Relaxed point defects in Sc3TaC4 (Pm-3m)

Each is one defect in a periodic cell, named by the atoms that it adds and removes. Nearby atoms may have rearranged, and its site needn't be the most stable one. Unless it was free, the lattice is the bulk crystal's, which may come from another functional.

O in place of one C atom (C35OSc27Ta9), relaxed in r2SCAN:
72
Lattice="0 -4.5803 -9.1605 -9.1605 0 4.5803 -4.5803 9.1605 0" pbc="T T T"
Sc -4.581 -2.29 -6.865
C -2.298 -2.289 -6.87
Sc -6.871 -0.003 -6.864
C -4.583 -0.001 -6.867
Sc -2.284 -0.001 -6.87
C -6.871 2.291 -6.87
Sc -4.577 2.296 -6.869
Sc -6.865 4.583 -6.87
C -4.57 4.593 -6.87
Ta -9.158 -4.578 -4.58
C -9.147 -2.291 -4.57
Sc -6.87 -2.29 -4.561
C -4.593 -2.29 -4.568
Sc -2.29 -2.29 -4.58
C -11.448 -0.003 -4.579
Ta -9.159 0 -4.578
C -6.871 -0.011 -4.567
Ta -4.581 -0.003 -4.578
C -2.29 -0.003 -4.58
Sc -11.451 2.296 -4.579
C -9.16 2.29 -4.577
Sc -6.87 2.285 -4.578
C -4.58 2.29 -4.58
C -11.45 4.593 -4.568
Ta -9.163 4.583 -4.578
C -6.87 4.583 -4.581
Ta -4.58 4.583 -4.582
Sc -9.141 -2.29 -2.29
O -6.87 -2.29 -2.29
Sc -4.6 -2.29 -2.29
C -9.148 -0.012 -2.29
Sc -6.87 -0.019 -2.29
C -4.591 -0.013 -2.291
Sc -2.295 -0.002 -2.29
C -11.45 2.282 -2.291
Sc -9.161 2.29 -2.29
C -6.871 2.298 -2.289
Sc -4.583 2.284 -2.291
C -2.29 2.29 -2.291
Sc -11.451 4.6 -2.29
C -9.173 4.593 -2.29
Sc -6.876 4.581 -2.29
C -4.577 4.581 -2.293
C -6.863 6.869 -2.29
Sc -4.579 6.87 -2.296
C -9.148 -2.29 -0.013
Ta -9.158 -0.002 -0.002
C -6.871 -0.013 -0.012
Ta -4.583 -0.002 0
C -2.29 0 0
Sc -11.451 2.295 -0.002
C -9.161 2.29 -0.003
Sc -6.87 2.284 -0.001
C -4.581 2.287 -0.003
Sc -2.284 2.289 0.003
C -11.45 4.591 -0.013
Ta -9.162 4.581 -0.003
C -6.873 4.583 -0.001
Ta -4.58 4.58 0
Sc -11.451 6.87 -0.019
C -9.174 6.871 -0.011
Sc -6.876 6.871 -0.003
C -4.579 6.873 0.003
C -9.158 0.001 2.29
Sc -6.87 0 2.29
C -4.583 -0.001 2.29
Sc -9.158 2.29 2.295
C -6.869 2.29 2.282
Sc -11.45 4.583 2.284
C -9.161 4.58 2.29
C -11.452 6.871 2.298
Sc -9.163 6.87 2.285
